Relaxed point defects in La2CuLiO2Se2 (P-4m2)

Each is one defect in a periodic cell, named by the atoms that it adds and removes. Nearby atoms may have rearranged, and its site needn't be the most stable one. Unless it was free, the lattice is the bulk crystal's, which may come from another functional.

Cu in place of one Se atom (Cu9La16Li8O16Se15, charge -4, atomic moments summing to 0.4 μB), loosely relaxed in r2SCAN:
64
Lattice="-8.1514 -8.1514 0 8.1514 -8.1514 0 0 -8.1514 8.8744" pbc="T T T"
O -2.005 -14.264 0.034
O 2.003 -14.264 0.015
O -0.004 -8.211 0.086
O -2.112 -6.113 0.102
O 2.107 -6.113 0.113
O -0.005 -4.016 0.087
La -4.079 -10.185 1.13
La 4.073 -10.19 1.131
La -0.006 -10.208 1.22
La -4.111 -6.115 1.22
La -0.009 -6.115 1.152
La 4.104 -6.115 1.23
La -0.006 -2.017 1.219
La 0.001 -14.267 1.29
Se -2.069 -16.389 2.877
Se 2.064 -16.402 2.854
Se -6.105 -12.229 2.949
Se 6.09 -12.226 2.947
Se -2.068 -12.142 2.877
Se 2.064 -12.128 2.854
Se -2.062 -8.154 2.946
Se 2.047 -8.151 2.948
Li -4.025 -16.281 4.42
Li 4.007 -16.267 4.423
Li 4.007 -12.263 4.423
Li -4.026 -12.249 4.421
Cu -6.128 -10.187 4.419
Cu -2.043 -10.185 4.418
Cu 2.023 -10.192 4.419
Cu 6.109 -10.195 4.418
Li -0.005 -8.14 4.395
Cu -1.986 -6.115 4.375
Cu 2.003 -6.115 4.384
Li -0.004 -4.089 4.397
Li 0.024 -16.073 4.494
Li 0.025 -12.458 4.494
Cu -1.905 -14.263 4.859
Cu 1.942 -14.266 4.975
Se -0.007 -18.378 5.862
Se -4.226 -14.266 5.899
Se 4.264 -14.265 5.912
Se -4.084 -10.182 5.872
Se -0.007 -10.153 5.861
Se 4.067 -10.197 5.873
Se 0.005 -6.115 5.879
Cu -0.01 -14.265 6.231
La -2.031 -20.382 7.643
La 2.033 -20.382 7.632
La -6.119 -16.302 7.637
La 6.121 -16.3 7.647
La -1.966 -16.215 7.585
La 1.968 -16.218 7.603
La -1.966 -12.315 7.584
La 1.968 -12.313 7.602
O 2.025 -18.353 8.805
O -2.028 -18.347 8.806
O -4.1 -16.28 8.829
O 4.095 -16.285 8.837
O -4.1 -12.25 8.83
O 4.096 -12.245 8.838
O -2.028 -10.185 8.806
O 2.025 -10.18 8.807
O -0.001 -24.435 8.871
O -0.001 -20.398 8.871

Cu in place of one La atom (Cu9La15Li8O16Se16, charge -2), loosely relaxed in r2SCAN:
64
Lattice="-8.1514 -8.1514 0 8.1514 -8.1514 0 0 -8.1514 8.8744" pbc="T T T"
O -4.079 -12.216 0.033
O 4.085 -12.217 0.034
O -6.099 -10.203 0.042
O -2.047 -10.172 0.041
O 2.053 -10.174 0.043
O 6.104 -10.205 0.041
O -4.066 -8.158 0.034
O 4.073 -8.16 0.033
Cu 0.002 -14.26 0.063
O 0.003 -8.152 0.053
O -2.04 -6.112 0.056
O 2.047 -6.113 0.056
O 0.003 -4.073 0.052
La 0.003 -10.278 1.244
La -4.172 -6.112 1.239
La 4.178 -6.112 1.238
La 0.003 -1.948 1.241
La -4.077 -10.189 1.27
La 4.077 -10.187 1.271
La 0.001 -6.113 1.271
Se -2.075 -16.324 2.982
Se 2.077 -16.327 2.983
Se -6.119 -12.226 2.998
Se -2.075 -12.205 2.98
Se 2.077 -12.202 2.982
Se 6.116 -12.229 3.002
Se -2.035 -8.146 3.002
Se 2.034 -8.146 2.997
Li 0.003 -16.24 4.365
Cu -2.058 -14.266 4.441
Cu 2.057 -14.265 4.436
Li 0.002 -12.291 4.363
Cu -2.057 -10.216 4.448
Li 0.004 -20.351 4.461
Cu -2.058 -18.313 4.451
Cu 2.057 -18.314 4.455
Li -4.073 -16.312 4.46
Li 4.075 -16.316 4.463
Cu -6.1 -14.262 4.452
Cu 6.103 -14.262 4.469
Li -4.072 -12.215 4.459
Li 4.074 -12.212 4.463
Cu 2.057 -10.214 4.45
Li 0.004 -8.176 4.46
Se -0.001 -18.297 5.898
Se -4.058 -14.263 5.919
Se 0.001 -14.265 5.919
Se 4.056 -14.264 5.919
Se 0 -10.232 5.895
Se 0.007 -6.112 5.904
Se -4.075 -10.193 5.955
Se 4.074 -10.183 5.955
La -2.029 -20.369 7.674
La 2.04 -20.372 7.678
La -6.112 -16.308 7.679
La -2.026 -16.295 7.711
La 2.04 -16.299 7.713
La 6.124 -16.312 7.674
La -2.025 -12.232 7.712
La 2.039 -12.229 7.714
O 0.002 -20.278 8.777
O -6.044 -14.265 8.778
O 6.049 -14.265 8.771
O 0.002 -8.25 8.776

Cu in place of one La atom (Cu9La15Li8O16Se16, charge -1, atomic moments summing to 1 μB), loosely relaxed in r2SCAN:
64
Lattice="-8.1514 -8.1514 0 8.1514 -8.1514 0 0 -8.1514 8.8744" pbc="T T T"
O -4.059 -12.233 0.025
O 4.064 -12.236 0.025
O -6.121 -10.175 0.029
O -2.024 -10.2 0.029
O 2.031 -10.201 0.03
O 6.128 -10.176 0.029
O -4.088 -8.14 0.026
O 4.093 -8.143 0.024
Cu 0.002 -14.264 0.149
O 0.003 -8.17 0.057
O -2.055 -6.112 0.064
O 2.061 -6.112 0.063
O 0.002 -4.055 0.058
La 4.186 -6.113 1.249
La 0.004 -10.295 1.253
La -4.077 -10.189 1.26
La 4.077 -10.188 1.259
La -4.181 -6.112 1.254
La 0.002 -6.113 1.267
La 0.004 -1.929 1.253
Se -2.074 -16.323 2.99
Se 2.074 -16.325 2.989
Se -6.109 -12.216 2.986
Se -2.073 -12.205 2.988
Se 2.075 -12.203 2.988
Se 6.109 -12.214 2.989
Se -2.043 -8.161 2.988
Se 2.043 -8.16 2.986
Li 0.003 -20.344 4.444
Li 0.003 -16.243 4.377
Cu -6.095 -14.264 4.431
Cu -2.056 -14.264 4.445
Cu 2.06 -14.264 4.44
Cu 6.098 -14.263 4.44
Li 0.003 -12.285 4.376
Li 0.003 -8.184 4.443
Cu -2.055 -18.315 4.458
Cu 2.055 -18.315 4.457
Li -4.073 -16.315 4.46
Li 4.075 -16.317 4.46
Li -4.073 -12.213 4.459
Li 4.075 -12.211 4.46
Cu -2.057 -10.213 4.455
Cu 2.056 -10.213 4.455
Se 0.001 -18.306 5.918
Se -4.076 -14.264 5.93
Se 0.001 -14.264 5.931
Se 4.075 -14.264 5.931
Se 0.001 -10.222 5.916
Se 0.004 -6.113 5.866
Se -4.076 -10.19 5.959
Se 4.075 -10.187 5.96
La -2.048 -20.36 7.628
La 2.057 -20.362 7.633
La -6.092 -16.318 7.631
La 6.105 -16.321 7.626
La -2.023 -16.29 7.716
La 2.037 -16.292 7.714
La -2.022 -12.236 7.715
La 2.035 -12.234 7.715
O 0.001 -20.435 8.814
O -8.149 -16.244 8.812
O -6.169 -14.265 8.812
O 6.173 -14.265 8.801
